Relaxed point defects in YCoC (P42/mmc)

Each is one defect in a periodic cell, named by the atoms that it adds and removes. Nearby atoms may have rearranged, and its site needn't be the most stable one. Unless it was free, the lattice is the bulk crystal's, which may come from another functional.

Cu in place of one Y atom (C32Co32CuY31, net moment 0.7 μB), relaxed in r2SCAN:
96
Lattice="7.2647 7.2647 0 7.2647 -7.2647 0 0 0 -13.8912" pbc="T T T"
Co 1.835 -1.768 -13.851
C 7.279 -1.836 -13.877
Co 9.091 -1.801 -13.877
C 10.911 -1.806 -13.883
C 3.646 1.817 -13.886
C 7.27 1.843 -13.875
Co 9.085 1.812 -13.864
C 10.908 1.817 -13.883
Co 5.469 5.468 -13.867
C 7.273 -5.522 -13.812
Co 1.822 1.757 -13.787
C 7.285 5.532 -13.811
Cu 0.611 -0.069 -12.379
Y 10.899 -3.623 -12.155
Y 3.651 -0.01 -12.178
Y 7.272 0.002 -12.154
Y 10.897 3.63 -12.153
Y 7.236 -3.691 -12.14
Y 10.969 0.008 -12.148
Y 7.253 3.703 -12.137
Co 9.042 -5.455 -10.549
C 1.756 -0.005 -10.55
Co 9.05 5.451 -10.495
C 5.433 -3.633 -10.407
C 9.063 -3.635 -10.435
Co 5.45 -1.813 -10.418
Co 9.072 -1.818 -10.421
Co 12.672 -1.799 -10.388
C 5.446 0.002 -10.418
C 9.085 -0.003 -10.429
C 12.675 0.004 -10.377
Co 5.454 1.818 -10.409
Co 9.077 1.814 -10.431
C 5.439 3.639 -10.41
C 9.067 3.632 -10.43
Co 12.658 1.807 -10.348
Y 7.262 7.264 -8.779
Y 7.26 -3.621 -8.68
Y 10.877 -3.635 -8.689
Y 3.573 0.001 -8.73
Y 7.259 0 -8.683
Y 10.87 -0.002 -8.667
Y 7.261 3.629 -8.679
Y 10.873 3.644 -8.684
C 7.257 -5.459 -6.967
Co 1.805 -1.799 -6.953
C 3.621 -1.801 -6.955
Co 5.438 -1.8 -6.954
C 3.619 1.807 -6.962
Co 5.437 1.806 -6.967
Co 12.704 1.814 -6.972
C 7.255 5.463 -6.963
C 7.255 -1.814 -6.94
Co 9.072 -1.821 -6.931
C 10.887 -1.822 -6.936
Co 12.705 -1.811 -6.949
Co 1.804 1.805 -6.947
C 7.256 1.818 -6.942
Co 9.071 1.823 -6.929
C 10.885 1.824 -6.934
Y 7.261 -7.262 -5.215
Y 3.632 -3.62 -5.205
Y 7.262 -3.638 -5.207
Y 3.631 0.004 -5.213
Y 7.261 0.003 -5.205
Y 10.894 0.002 -5.199
Y 3.633 3.624 -5.205
Y 7.26 3.642 -5.206
Co 5.457 -5.447 -3.457
Co 9.075 -5.449 -3.473
C 5.456 -3.631 -3.463
C 9.078 -3.634 -3.463
Co 1.812 -1.81 -3.459
Co 5.46 -1.815 -3.463
Co 9.071 -1.816 -3.46
Co 12.717 -1.81 -3.466
C 1.81 0.004 -3.461
C 5.454 0.003 -3.467
C 9.073 0.003 -3.466
C 12.717 0.003 -3.461
Co 5.459 1.822 -3.456
Co 9.067 1.822 -3.466
C 5.454 3.639 -3.457
C 9.075 3.637 -3.467
Y 7.261 -7.26 -1.676
Y 7.278 -3.669 -1.706
Y 10.897 -3.628 -1.725
Y 3.642 0.002 -1.739
Y 7.265 0.005 -1.72
Y 10.888 0.003 -1.733
Y 10.899 3.629 -1.731
Y 7.273 3.678 -1.702
Co 5.464 -5.447 -0.012
C 3.656 -1.821 -0.003
Co 5.467 -1.849 -0.007
Co 5.458 1.847 -0.009

Cu in place of one Co atom (C32Co31CuY32, net moment 1.8 μB), relaxed in r2SCAN:
96
Lattice="7.2647 7.2647 0 7.2647 -7.2647 0 0 0 -13.8912" pbc="T T T"
C 7.221 -5.448 -13.889
C 3.628 -1.814 -13.889
Co 5.448 -1.816 -13.889
C 7.269 -1.818 -13.889
Co 9.081 -1.797 -13.889
C 10.892 -1.818 -13.889
C 3.676 1.816 -13.889
Co 5.448 5.448 -13.889
Co 9.081 5.429 -13.889
C 7.269 5.451 -13.889
Y 7.253 -3.633 -12.154
Y 3.644 0.001 -12.154
Y 7.268 0.002 -12.154
Y 10.894 0.002 -12.154
Y 14.517 0.001 -12.154
Y 3.644 3.631 -12.154
Y 7.268 3.63 -12.154
Y 10.894 3.63 -12.154
C 5.445 -3.633 -10.417
C 9.081 -3.637 -10.428
Co 1.816 -1.814 -10.425
Co 5.448 -1.816 -10.422
Co 9.081 -1.818 -10.425
C 1.816 0.005 -10.428
C 5.452 0.001 -10.417
C 9.081 0 -10.416
C 12.71 0.001 -10.417
Co 1.816 1.816 -10.419
Co 5.46 1.816 -10.403
Co 9.081 1.816 -10.411
Co 12.701 1.816 -10.403
C 5.452 3.631 -10.417
C 9.081 3.633 -10.416
Co 5.448 5.448 -10.422
Y 3.632 -3.631 -8.68
Y 7.265 -3.633 -8.684
Y 0.001 0.001 -8.684
Y 3.632 0.001 -8.684
Y 7.265 -0.001 -8.68
Y 10.897 -0.001 -8.68
Y 3.632 3.631 -8.684
Y 7.265 3.634 -8.68
Co 5.448 -5.448 -6.944
C 7.265 -5.448 -6.945
Co 1.816 -1.811 -6.945
C 3.632 -1.813 -6.946
Co 5.448 -1.816 -6.944
C 7.265 -1.819 -6.946
Co 9.081 -1.821 -6.945
C 10.897 -1.819 -6.946
Co 1.816 1.816 -6.945
C 3.632 1.816 -6.945
Co 5.449 1.816 -6.944
C 7.265 1.816 -6.945
Co 9.081 1.816 -6.946
C 10.896 1.816 -6.945
Co 5.448 5.448 -6.944
C 7.265 5.451 -6.946
Y 3.632 -3.631 -5.211
Y 7.267 -3.633 -5.208
Y 0.002 0.001 -5.208
Y 3.63 0.001 -5.208
Y 7.265 -0.002 -5.211
Y 10.896 -0.002 -5.211
Y 3.63 3.632 -5.208
Y 7.265 3.634 -5.211
C 5.446 -3.632 -3.475
C 9.081 -3.635 -3.461
Co 1.816 -1.816 -3.471
Co 5.448 -1.816 -3.474
Co 9.081 -1.816 -3.471
C 1.816 0.003 -3.461
C 5.451 0 -3.475
C 9.081 -0.001 -3.477
C 12.71 0 -3.475
Co 1.816 1.816 -3.462
Co 5.456 1.816 -3.483
Co 9.081 1.816 -3.474
Co 12.705 1.816 -3.483
C 5.451 3.633 -3.475
C 9.081 3.633 -3.477
Co 5.448 5.448 -3.474
Y 7.249 -3.628 -1.738
Y 3.648 -0.004 -1.738
Y 7.268 -0.002 -1.738
Y 10.894 -0.002 -1.738
Y 14.514 -0.004 -1.738
Y 3.648 3.636 -1.738
Y 7.268 3.634 -1.738
Y 10.894 3.634 -1.738
Cu 1.816 1.816 -0.015
Co 5.472 1.816 -0.006
C 7.276 1.816 0
Co 9.081 1.816 -0.004
C 10.886 1.816 0
Co 12.689 1.816 -0.006

Cu in place of one C atom (C31Co32CuY32, net moment 0.3 μB), relaxed in r2SCAN:
96
Lattice="7.2647 7.2647 0 7.2647 -7.2647 0 0 0 -13.8912" pbc="T T T"
C 7.261 -1.762 -13.88
Co 9.076 -1.756 -13.876
Co 5.533 1.819 -13.88
C 7.352 1.818 -13.876
Co 9.167 1.817 -13.889
C 7.261 5.397 -13.88
Co 9.076 5.392 -13.876
C 3.753 1.817 -13.719
Co 2.143 1.817 -12.95
Y 3.663 -3.65 -12.16
Y 7.247 -3.567 -12.176
Y 10.927 0.02 -12.16
Y 7.247 7.203 -12.176
Y 3.762 -0.121 -12.084
Y 7.311 0.021 -12.128
Y 7.311 3.614 -12.128
Y 3.762 3.756 -12.083
Co 9.076 -5.447 -10.577
Co 5.467 -5.447 -10.436
C 5.477 -3.628 -10.419
C 9.096 -3.632 -10.446
Co 1.829 -1.812 -10.416
Co 5.504 -1.818 -10.373
Co 9.093 -1.817 -10.416
C 1.831 0.002 -10.446
C 5.508 -0.001 -10.356
C 9.118 -0.001 -10.409
C 12.741 -0.001 -10.42
Co 5.523 1.818 -10.356
Co 9.126 1.818 -10.406
C 5.508 3.636 -10.356
C 9.118 3.636 -10.409
Co 5.504 5.453 -10.373
Y 3.658 -3.618 -8.687
Y 7.287 -3.632 -8.696
Y 0.023 0.002 -8.696
Y 3.641 0.005 -8.668
Y 7.31 0.002 -8.654
Y 10.922 -0.011 -8.687
Y 3.641 3.63 -8.668
Y 7.31 3.633 -8.654
C 7.248 -5.447 -6.968
Co 9.063 -5.447 -6.953
C 10.882 1.818 -6.969
Co 12.696 1.818 -6.977
C 3.613 -1.799 -6.941
Co 5.43 -1.804 -6.947
C 7.247 -1.818 -6.944
Co 9.063 -1.829 -6.935
C 10.878 -1.83 -6.941
Co 12.695 -1.825 -6.947
C 3.61 1.818 -6.946
Co 5.432 1.818 -6.931
C 7.247 1.818 -6.92
Co 9.063 1.818 -6.941
C 7.247 5.453 -6.944
Co 9.063 5.464 -6.935
Y 10.836 -3.65 -5.191
Y 7.217 -3.636 -5.244
Y 3.571 0.021 -5.191
Y 7.199 -0.009 -5.193
Y 10.837 0.01 -5.241
Y 14.482 0.007 -5.243
Y 7.199 3.644 -5.193
Y 10.837 3.625 -5.241
C 5.362 -3.622 -3.541
C 9.008 -3.635 -3.459
Co 1.813 -1.813 -3.516
Co 5.311 -1.797 -3.523
Co 9.078 -1.816 -3.517
Co 12.576 -1.832 -3.522
C 1.743 0.006 -3.458
C 9.034 -0.001 -3.494
C 12.627 -0.007 -3.541
Co 9.008 1.818 -3.484
C 9.034 3.636 -3.494
C 5.366 0.006 -3.443
Co 5.414 1.818 -3.419
Co 12.708 1.818 -3.442
C 5.367 3.629 -3.443
Co 8.895 -5.447 -3.333
Y 7.115 -3.333 -1.88
Y 7.115 6.97 -1.879
Y 10.841 -0.013 -1.765
Y 10.841 3.648 -1.765
Y 10.805 -3.658 -1.675
Y 3.54 0.028 -1.675
Y 7.23 0.053 -1.73
Y 7.231 3.583 -1.73
Cu 8.077 -5.446 -0.782
Co 5.553 -5.445 -0.197
C 3.627 -1.83 -0.007
Co 5.443 -1.813 -0.005
C 10.891 -1.8 -0.006
Co 12.708 -1.819 -0.005
C 11.005 1.817 -0.029
